Relaxed point defects in BeCN2 (P21/c)

Each is one defect in a periodic cell, named by the atoms that it adds and removes. Nearby atoms may have rearranged, and its site needn't be the most stable one. Unless it was free, the lattice is the bulk crystal's, which may come from another functional.

One interstitial Cu atom (Be32C32CuN64, charge +1), loosely relaxed in r2SCAN:
129
Lattice="-10.2059 0 0.2443 1.8497 8.5393 -5.5765 1.8497 -8.5393 -5.5765" pbc="T T T"
N 1.471 -0.833 -10.188
Be 1.244 0.8 -10.24
Be -3.866 0.787 -10.11
N -3.642 -0.849 -10.039
C 2.657 -1.356 -9.908
N 2.713 1.535 -9.871
C -2.442 -1.36 -9.816
N -2.392 1.524 -9.745
N -1.315 -0.608 -9.628
C -1.275 0.78 -9.551
N -6.436 -0.609 -9.447
C -6.38 0.778 -9.401
Be 0.157 -1.366 -9.31
N -0.078 1.28 -9.257
Be 0.128 2.896 -9.175
Be -4.978 -1.358 -9.091
N -5.185 1.281 -9.119
Be 0.34 -2.913 -7.587
N 0.557 -1.271 -7.51
N 0.531 -5.542 -7.378
Be 0.321 1.389 -7.449
N 0.525 3.007 -7.371
N -4.599 -5.556 -7.26
Be -4.844 -2.9 -7.34
N -4.631 -1.256 -7.256
Be -4.823 1.383 -7.309
N -4.579 3.01 -7.253
Be 0.302 5.65 -7.285
C 1.725 -5.031 -7.109
N 1.77 -3.64 -7.083
N -2.292 -1.491 -7.116
C 1.727 -0.754 -7.144
C -3.432 -0.738 -7.094
N 1.77 0.629 -7.072
C 1.724 3.505 -7.079
C -3.407 -5.038 -7.011
N -3.385 -3.657 -7.014
C -2.251 -2.927 -6.971
Be -0.856 -0.667 -7.032
N -3.357 0.64 -6.97
C -3.382 3.508 -6.974
N 1.772 4.895 -7.017
N -3.326 4.895 -6.927
N -2.278 -5.767 -6.771
N -1.037 -3.416 -6.774
C -2.234 1.37 -6.752
N -2.268 2.75 -6.756
C -2.211 5.64 -6.711
N -7.365 -5.775 -6.642
C -7.326 -2.893 -6.603
N -7.382 -1.504 -6.632
C -7.322 1.374 -6.593
N -7.368 2.763 -6.632
C -7.312 5.648 -6.572
N -1.023 0.833 -6.517
Be -0.799 -5.004 -6.423
Be -0.798 3.484 -6.379
N -1.024 5.116 -6.436
Be -5.902 -5.036 -6.284
N -6.128 -3.4 -6.327
Be -5.915 -0.764 -6.254
N -6.127 0.871 -6.321
Be -5.896 3.502 -6.265
N -6.115 5.138 -6.339
Cu -1.426 -2.055 -5.344
Be -0.606 5.03 -4.674
Be -0.605 0.753 -4.631
N -0.387 3.398 -4.6
N -5.485 -5.123 -4.471
N -0.389 -5.096 -4.546
Be -5.707 -3.489 -4.539
N -5.489 -0.849 -4.463
Be -5.716 0.787 -4.518
N -5.496 3.421 -4.469
Be -5.718 5.05 -4.524
C 0.827 -5.625 -4.307
N -0.363 -0.835 -4.318
N 0.865 1.51 -4.277
C 0.812 2.897 -4.324
N 0.847 5.794 -4.283
C -4.293 -5.629 -4.201
C -4.301 -1.358 -4.171
C 0.836 -1.353 -4.15
N -4.249 1.526 -4.155
C -4.298 2.914 -4.207
N -4.242 5.792 -4.197
Be -0.513 -3.591 -4.064
N 0.882 -2.752 -4.065
N -4.246 -2.748 -4.132
N -3.176 -4.879 -3.962
N -3.177 3.657 -4.01
C -3.125 5.041 -4
C -3.151 -3.505 -3.878
N -3.188 -0.61 -3.925
C -3.138 0.786 -3.925
N -8.288 3.656 -3.865
N -8.264 -4.887 -3.84
C -8.195 -3.498 -3.752
N -8.249 -0.611 -3.807
C -8.217 0.775 -3.798
C -8.244 5.043 -3.825
N -1.923 5.554 -3.765
N -1.937 1.283 -3.665
Be -1.711 2.913 -3.618
N -7.046 5.554 -3.564
Be -6.799 -5.629 -3.488
N -6.992 -2.994 -3.547
N -1.959 -2.972 -3.539
Be -6.786 -1.353 -3.466
N -7.024 1.291 -3.542
Be -6.818 2.921 -3.485
Be -1.757 -1.272 -3.316
Be -1.544 1.375 -1.841
Be -6.633 -2.898 -1.723
N -6.416 -1.268 -1.665
N -1.324 -1.268 -1.677
Be -6.649 1.357 -1.737
C -0.114 -0.749 -1.459
N -0.076 0.63 -1.458
C -5.218 -0.758 -1.4
N -5.176 0.628 -1.36
N -4.103 -1.511 -1.183
C -4.068 1.386 -1.145
N -9.209 -1.502 -1.031
C -9.163 1.38 -1.015
N -2.869 0.884 -0.869
Be -2.656 -0.748 -0.767
Be -7.736 -0.76 -0.697
N -7.967 0.868 -0.748

One interstitial Cu atom (Be32C32CuN64, charge +3), loosely relaxed in r2SCAN:
129
Lattice="-10.2059 0 0.2443 1.8497 8.5393 -5.5765 1.8497 -8.5393 -5.5765" pbc="T T T"
Be 1.245 0.799 -10.224
N 1.459 -0.831 -10.144
Be -3.861 0.788 -10.091
N -3.635 -0.849 -10.024
C 2.652 -1.358 -9.89
N 2.718 1.534 -9.866
C -2.459 -1.369 -9.745
N -2.386 1.534 -9.713
C -1.28 0.797 -9.494
Be 0.139 -1.392 -9.35
N -6.439 -0.613 -9.437
N -1.343 -0.608 -9.436
C -6.378 0.774 -9.393
N -0.074 1.28 -9.238
Be 0.13 2.889 -9.182
Be -4.988 -1.361 -9.088
N -5.184 1.273 -9.106
Be -4.94 2.902 -9.057
Be 0.342 -2.992 -7.643
N 0.514 -5.551 -7.36
Be 0.305 1.384 -7.427
N 0.509 2.993 -7.37
Be -4.864 -2.919 -7.335
N 0.495 -1.341 -7.342
Be -0.958 -0.619 -7.286
Be -4.833 1.369 -7.296
Be -4.785 5.634 -7.266
N -4.608 -5.576 -7.242
N -4.636 -1.284 -7.218
N -4.588 2.997 -7.247
Be 0.306 5.666 -7.208
C 1.717 -5.059 -7.1
N 1.762 -3.667 -7.081
C 1.695 -0.783 -7.065
C 1.713 3.477 -7.103
N 1.774 4.881 -7.134
C -3.419 -5.073 -6.992
N -3.403 -3.677 -7
N -2.305 -1.54 -6.957
C -3.455 -0.764 -7.001
N 1.734 0.595 -7.042
C -3.394 3.497 -6.964
C -2.306 -2.946 -6.938
N -3.376 0.616 -6.923
N -3.333 4.884 -6.921
N -2.288 -5.782 -6.739
N -1.078 -3.452 -6.748
C -2.255 1.362 -6.733
N -2.283 2.737 -6.741
C -2.22 5.63 -6.713
N -7.377 -5.799 -6.632
C -7.34 -2.922 -6.588
N -7.408 -1.529 -6.605
C -7.345 1.346 -6.589
N -7.387 2.738 -6.643
C -7.313 5.64 -6.602
N -1.043 0.807 -6.542
N -1.027 5.102 -6.458
Be -0.811 3.471 -6.383
Be -5.917 -5.057 -6.277
Be -0.801 -5.047 -6.346
N -6.142 -3.421 -6.317
N -6.152 0.847 -6.323
Be -5.911 3.484 -6.264
N -6.134 5.121 -6.335
Be -5.942 -0.781 -6.238
Cu -0.712 -2.13 -5.52
Be -0.614 0.776 -4.682
Be -0.604 5.021 -4.679
N -0.391 3.396 -4.603
N -5.472 -5.116 -4.456
N -0.373 -5.08 -4.5
Be -5.685 -3.489 -4.541
N -5.482 -0.849 -4.464
Be -5.706 0.788 -4.504
N -5.497 3.422 -4.472
Be -5.726 5.048 -4.516
C 0.84 -5.631 -4.298
N -0.341 -0.816 -4.281
N 0.874 1.513 -4.292
C 0.812 2.902 -4.332
N 0.846 5.793 -4.295
C -4.278 -5.612 -4.194
N -4.219 -2.739 -4.178
C -4.282 -1.346 -4.195
C -4.302 2.914 -4.2
N -4.251 5.788 -4.16
N 0.885 -2.73 -4.068
C 0.886 -1.323 -4.09
N -4.246 1.531 -4.149
N -3.149 -4.863 -3.994
C -3.113 -3.484 -3.977
N -3.179 3.657 -3.991
C -3.136 5.031 -3.983
N -8.247 -4.886 -3.856
N -3.179 -0.601 -3.946
C -3.133 0.79 -3.928
N -8.288 3.658 -3.87
Be -0.467 -3.648 -3.786
C -8.171 -3.505 -3.779
N -8.221 -0.594 -3.783
C -8.204 0.803 -3.791
C -8.248 5.043 -3.825
N -1.924 5.547 -3.759
N -1.911 -2.925 -3.719
N -1.929 1.283 -3.674
N -6.99 -2.985 -3.565
Be -1.709 2.909 -3.613
N -7.016 1.306 -3.538
Be -6.818 2.931 -3.491
N -7.051 5.553 -3.548
Be -6.76 -1.35 -3.447
Be -1.759 -1.283 -3.386
Be -1.557 1.362 -1.843
N -6.423 -1.281 -1.658
N -1.343 -1.279 -1.691
Be -6.654 1.339 -1.712
C -0.13 -0.761 -1.467
N -0.086 0.613 -1.464
C -5.226 -0.772 -1.379
N -5.185 0.613 -1.332
N -4.114 -1.522 -1.153
C -4.077 1.368 -1.121
N -9.221 -1.516 -1.04
C -9.17 1.357 -1.005
N -2.874 0.875 -0.852
Be -2.665 -0.75 -0.769
Be -7.745 -0.777 -0.685
N -7.976 0.85 -0.729

One interstitial Cu atom (Be32C32CuN64, charge +2, atomic moments summing to 0.9 μB), loosely relaxed in r2SCAN:
129
Lattice="-10.2059 0 0.2443 1.8497 8.5393 -5.5765 1.8497 -8.5393 -5.5765" pbc="T T T"
N 1.46 -0.827 -10.165
Be 1.241 0.804 -10.231
Be -3.865 0.794 -10.113
N -3.643 -0.843 -10.044
C 2.651 -1.35 -9.903
N 2.714 1.54 -9.872
C -2.454 -1.36 -9.793
N -2.39 1.534 -9.739
N -6.438 -0.605 -9.451
N -1.335 -0.604 -9.548
C -1.28 0.791 -9.528
C -6.379 0.781 -9.406
Be 0.147 -1.371 -9.315
N -0.08 1.283 -9.243
Be 0.121 2.892 -9.18
Be -4.983 -1.353 -9.101
N -5.184 1.282 -9.124
Be 0.332 -2.953 -7.627
N 0.515 -5.544 -7.361
N 0.522 -1.298 -7.444
Be 0.31 1.391 -7.436
N 0.51 3.003 -7.367
N -4.608 -5.564 -7.262
Be -4.86 -2.906 -7.349
Be -4.828 1.377 -7.314
N -4.586 3.006 -7.264
Be 0.289 5.666 -7.257
N -4.627 -1.27 -7.244
Be -0.913 -0.626 -7.165
C 1.714 -5.04 -7.104
N 1.757 -3.648 -7.081
C 1.707 -0.764 -7.116
N 1.75 0.617 -7.063
C 1.713 3.491 -7.095
N 1.769 4.892 -7.104
C -3.419 -5.057 -7.008
N -3.399 -3.662 -7.017
C -2.287 -2.939 -6.963
N -2.297 -1.521 -7
C -3.44 -0.75 -7.038
C -3.392 3.505 -6.977
N -3.364 0.631 -6.945
N -3.335 4.892 -6.936
N -2.292 -5.774 -6.755
N -1.073 -3.45 -6.772
C -2.245 1.371 -6.737
N -2.28 2.747 -6.747
C -2.222 5.638 -6.717
N -7.376 -5.782 -6.645
C -7.339 -2.902 -6.606
N -7.399 -1.511 -6.63
C -7.335 1.362 -6.598
N -7.382 2.754 -6.644
C -7.315 5.651 -6.601
N -1.032 0.825 -6.519
Be -0.812 -5.028 -6.386
Be -0.811 3.483 -6.378
N -6.13 5.131 -6.352
N -1.033 5.114 -6.447
Be -5.915 -5.042 -6.29
N -6.14 -3.406 -6.338
Be -5.929 -0.77 -6.257
N -6.14 0.862 -6.335
Be -5.906 3.494 -6.275
Cu -0.836 -2.155 -5.445
Be -0.609 5.034 -4.679
Be -5.691 -3.482 -4.559
Be -0.613 0.778 -4.641
N -0.394 3.405 -4.597
N -5.476 -5.113 -4.477
N -0.383 -5.074 -4.496
N -5.478 -0.845 -4.48
Be -5.709 0.791 -4.525
N -5.497 3.427 -4.485
Be -5.725 5.054 -4.531
C 0.833 -5.623 -4.299
N -0.35 -0.803 -4.256
N 0.869 1.522 -4.282
C 0.808 2.909 -4.328
N 0.845 5.801 -4.294
C -4.284 -5.615 -4.205
N -4.222 -2.74 -4.179
C -4.283 -1.347 -4.199
N -4.25 1.532 -4.16
C -4.302 2.917 -4.213
N -4.251 5.794 -4.188
C 0.865 -1.318 -4.093
N -3.163 -4.864 -3.979
N 0.884 -2.728 -4.046
N -3.184 3.663 -4.004
C -3.135 5.042 -3.999
N -8.254 -4.88 -3.858
C -3.121 -3.485 -3.937
N -3.181 -0.597 -3.947
C -3.136 0.797 -3.929
N -8.288 3.664 -3.878
Be -0.471 -3.645 -3.783
C -8.18 -3.496 -3.773
N -8.228 -0.591 -3.799
C -8.208 0.802 -3.8
C -8.248 5.05 -3.833
N -1.93 5.555 -3.764
N -1.937 1.296 -3.663
N -6.989 -2.98 -3.577
N -1.928 -2.941 -3.623
N -7.016 1.308 -3.553
Be -1.717 2.92 -3.612
N -7.049 5.56 -3.566
Be -6.791 -5.628 -3.499
Be -6.765 -1.343 -3.47
Be -6.818 2.934 -3.504
Be -1.762 -1.276 -3.368
Be -1.556 1.372 -1.839
Be -6.637 -2.898 -1.718
N -6.422 -1.273 -1.674
N -1.342 -1.268 -1.682
Be -6.654 1.351 -1.736
C -0.132 -0.75 -1.464
N -0.086 0.626 -1.459
C -5.225 -0.765 -1.399
N -5.184 0.62 -1.355
N -4.111 -1.513 -1.173
C -4.079 1.377 -1.135
N -9.221 -1.504 -1.044
C -9.17 1.374 -1.017
N -2.879 0.882 -0.857
Be -2.664 -0.746 -0.765
N -7.975 0.861 -0.754
Be -7.744 -0.765 -0.701
